Relaxed structures from a DFT study of the aqueous equilibrium [BiCl2(H2O)6]⁺ + Cl⁻ ⇌ [BiCl3(H2O)3] + 3 H2O

They can include metastable forms and fragments. Learned potentials proposed many of the starting structures.

A dissolved species (1 Bi, 3 Cl, 6 H and 3 O atoms, singlet), relaxed in B3LYP-D4 in a continuum of water:
13
pbc="F F F"
Bi 0.161 0.331 0.571
Cl -0.17 2.906 0.83
Cl 2.442 0.366 1.829
Cl -1.19 -0.183 2.751
O -2.111 0.397 -0.862
O 1.613 0.832 -1.609
O 0.63 -2.3 0.354
H 1.02 1.047 -2.348
H -2.793 0.938 -0.432
H -0.197 -2.757 0.129
H 0.905 -2.692 1.2
H 2.183 1.613 -1.513
H -2.491 -0.496 -0.899

A dissolved species (1 Bi, 3 Cl, 4 H and 2 O atoms, singlet), relaxed in B3LYP-D4 in a continuum of water:
10
pbc="F F F"
Bi -0.431 0.723 -0.214
Cl 0.041 3.178 0.509
Cl -1.225 1.444 -2.588
Cl 1.959 0.394 -1.006
O 0.61 -0.16 2.058
O -0.605 -1.812 -0.972
H -0.016 -0.01 2.786
H 1.421 0.302 2.329
H -1.538 -2.07 -1.058
H -0.216 -1.989 -1.845

A dissolved species (1 Bi, 3 Cl, 2 H and 1 O atoms, singlet), relaxed in B3LYP-D4 in a continuum of water:
7
pbc="F F F"
Bi -1.023 -0.324 -0.311
Cl 0.359 -2.18 0.723
Cl 0.69 0.227 -2.094
Cl -2.253 -1.99 -1.872
O 0.479 1.144 1.279
H 0.311 2.087 1.117
H 1.437 1.036 1.157

A dissolved species (1 Bi, 3 Cl, 10 H and 5 O atoms, singlet), relaxed in B3LYP-D4 in a continuum of water:
19
pbc="F F F"
Bi 0.283 -0.342 0.072
Cl -1.964 -1.982 -0.317
Cl 2.047 -2.273 -0.334
Cl 1.795 1.034 1.872
O 2.038 1.005 -1.335
O -1.702 0.802 1.6
O -0.856 1.919 -0.83
O -0.052 -1.724 2.216
O -0.105 -0.584 -2.536
H 2.699 1.332 -0.701
H 2.534 0.436 -1.947
H -1.424 0.905 2.524
H -2.444 0.175 1.628
H -1.384 2.108 -0.034
H -0.201 2.635 -0.879
H 0.738 -2.232 2.468
H -0.725 -2.391 1.991
H -0.922 -1.112 -2.578
H -0.356 0.289 -2.88

A dissolved species (1 Bi, 3 Cl, 6 H and 3 O atoms, singlet), relaxed in B3LYP-D4 in a continuum of water:
13
pbc="F F F"
Bi 0.599 0.634 -0.086
Cl -0.066 2.949 -1.107
Cl 2.01 1.697 1.839
Cl 2.658 0.357 -1.661
O -1.506 0.938 1.541
O -0.763 -0.661 -1.992
O 1.328 -1.735 0.9
H -2.321 0.745 1.047
H -1.476 0.263 2.239
H -0.639 -0.238 -2.858
H -1.714 -0.581 -1.812
H 1.098 -2.433 0.263
H 0.794 -1.935 1.687

A dissolved species with 12 outer waters (1 Bi, 3 Cl, 28 H and 14 O atoms, singlet), relaxed in B3LYP-D4 in a continuum of water:
46
pbc="F F F"
Bi 0.255 1.521 -1.874
Cl 2.056 3.506 -1.666
Cl -0.688 2.607 -4.07
Cl 1.995 -0.065 -3.184
O 1.046 0.787 0.505
O -1.637 -0.122 -2.266
H 0.827 -0.158 0.767
H 2.001 0.947 0.665
H -1.636 -0.903 -1.635
H -1.609 -0.502 -3.158
O 3.481 2.071 0.809
H 3.279 2.547 -0.023
H 4.409 1.799 0.736
O -0.016 2.925 1.852
H 0.355 2.105 1.446
H 0.777 3.398 2.196
O -2.602 0.63 0.812
H -2.501 1.013 1.722
H -1.812 0.08 0.689
O 2.325 -3.381 0.281
H 2.156 -3.318 -0.689
H 3.214 -3.015 0.404
O -1.489 2.802 -0.492
H -0.982 3.125 0.29
H -2.032 2.067 -0.109
O -4.194 -1.614 0.451
H -4.426 -2.021 1.299
H -3.773 -0.753 0.685
O -2.16 1.917 3.177
H -1.329 2.333 2.832
H -1.878 1.356 3.915
O 0.351 -1.666 1.188
H 1.069 -2.285 0.913
H -0.405 -1.875 0.588
O 1.628 -3.161 -2.389
H 2.219 -3.616 -3.01
H 1.673 -2.214 -2.641
O -0.885 -4.274 -2.087
H -1.336 -4.326 -2.943
H 0.005 -3.899 -2.289
O 2.453 3.946 2.614
H 2.693 3.735 3.529
H 2.933 3.285 2.065
O -1.686 -2.159 -0.579
H -2.606 -2.189 -0.229
H -1.519 -2.986 -1.097

A dissolved species with 12 outer waters (1 Bi, 3 Cl, 30 H and 15 O atoms, singlet), relaxed in B3LYP-D4 in a continuum of water:
49
pbc="F F F"
Bi -0.393 1.441 0.792
Cl -0.782 4.082 0.749
Cl 2.003 1.61 1.984
Cl -1.703 1.291 3.135
O -2.554 1.118 -0.527
O 0.754 1.691 -1.438
O -0.379 -1.107 0.391
H 0.045 1.808 -2.127
H -3.215 1.786 -0.21
H -1.323 -1.363 0.23
H -0.024 -1.723 1.086
H 1.46 2.39 -1.542
H -2.894 0.211 -0.316
O 2.82 3.367 -1.565
H 3.571 2.72 -1.533
H 2.931 3.845 -2.401
O 0.638 -2.826 2.209
H 1.628 -2.731 2.168
H 0.454 -3.743 1.952
O -0.612 -1.057 -3.727
H 0.146 -1.126 -3.1
H -0.222 -1.159 -4.608
O -3.705 -2.371 2.483
H -2.866 -2.251 2.999
H -3.9 -3.319 2.529
O 1.35 -0.961 -1.726
H 1.265 0.022 -1.747
H 0.715 -1.191 -1.006
O -1.392 1.534 -3.041
H -1.934 1.38 -2.236
H -1.175 0.628 -3.366
O 3.31 -2.544 1.945
H 3.756 -2.206 2.737
H 3.429 -1.837 1.263
O -1.39 -1.839 3.842
H -1.389 -0.875 3.677
H -0.621 -2.18 3.333
O 4.804 1.483 -1.345
H 5.097 1.134 -2.2
H 4.384 0.717 -0.886
O -3.951 3.231 0.427
H -4.448 3.739 -0.234
H -3.126 3.737 0.563
O 3.452 -0.515 0.06
H 3.002 0.139 0.636
H 2.762 -0.768 -0.599
O -3.039 -1.487 0.031
H -3.383 -2.083 -0.651
H -3.356 -1.844 0.906

A dissolved species with 12 outer waters (1 Bi, 3 Cl, 34 H and 17 O atoms, singlet), relaxed in B3LYP-D4 in a continuum of water:
55
pbc="F F F"
Bi -0.274 0.002 1.008
Cl -1.489 2.066 2.318
Cl 2.098 0.54 2.334
Cl -0.72 -1.275 3.417
O -2.159 1.304 -0.697
O 0.935 1.904 -0.478
O 1.096 -2.174 0.687
H 0.872 2.78 -0.031
H -2.404 2.079 -0.168
H 0.441 -2.876 0.442
H 1.507 -2.479 1.535
H 1.897 1.675 -0.524
H -1.689 1.65 -1.49
O -0.054 -0.76 -1.63
H 0.921 -0.912 -1.715
H -0.242 0.012 -2.199
O -2.302 -1.524 0.641
H -2.904 -1.271 -0.118
H -2.894 -1.545 1.434
O 2.912 3.687 2.113
H 2.716 2.74 2.263
H 2.073 4.027 1.734
O 2.604 -1.372 -1.496
H 2.275 -1.746 -0.649
H 3.047 -0.536 -1.243
O -0.45 1.793 -2.754
H -0.334 2.41 -3.491
H 0.214 2.028 -2.059
O 3.547 1.079 -0.437
H 4.072 1.915 -0.365
H 3.397 0.805 0.491
O -0.986 -3.821 0.05
H -1.207 -4.58 0.609
H -1.587 -3.085 0.331
O 0.434 4.203 0.957
H 0.027 4.985 0.554
H -0.278 3.754 1.46
O -3.455 -2.21 -3.518
H -3.284 -1.736 -4.345
H -2.576 -2.588 -3.25
O -3.953 -0.69 -1.282
H -3.428 0.139 -1.282
H -3.769 -1.148 -2.137
O -1.038 -3.114 -2.657
H -0.671 -2.244 -2.369
H -1.107 -3.598 -1.808
O 1.977 -2.952 3.158
H 2.755 -2.442 3.433
H 1.218 -2.467 3.541
O 4.751 3.484 0.079
H 4.572 4.169 -0.583
H 4.101 3.652 0.809
O -3.83 -1.568 2.915
H -4.352 -0.757 3.02
H -3.02 -1.413 3.44
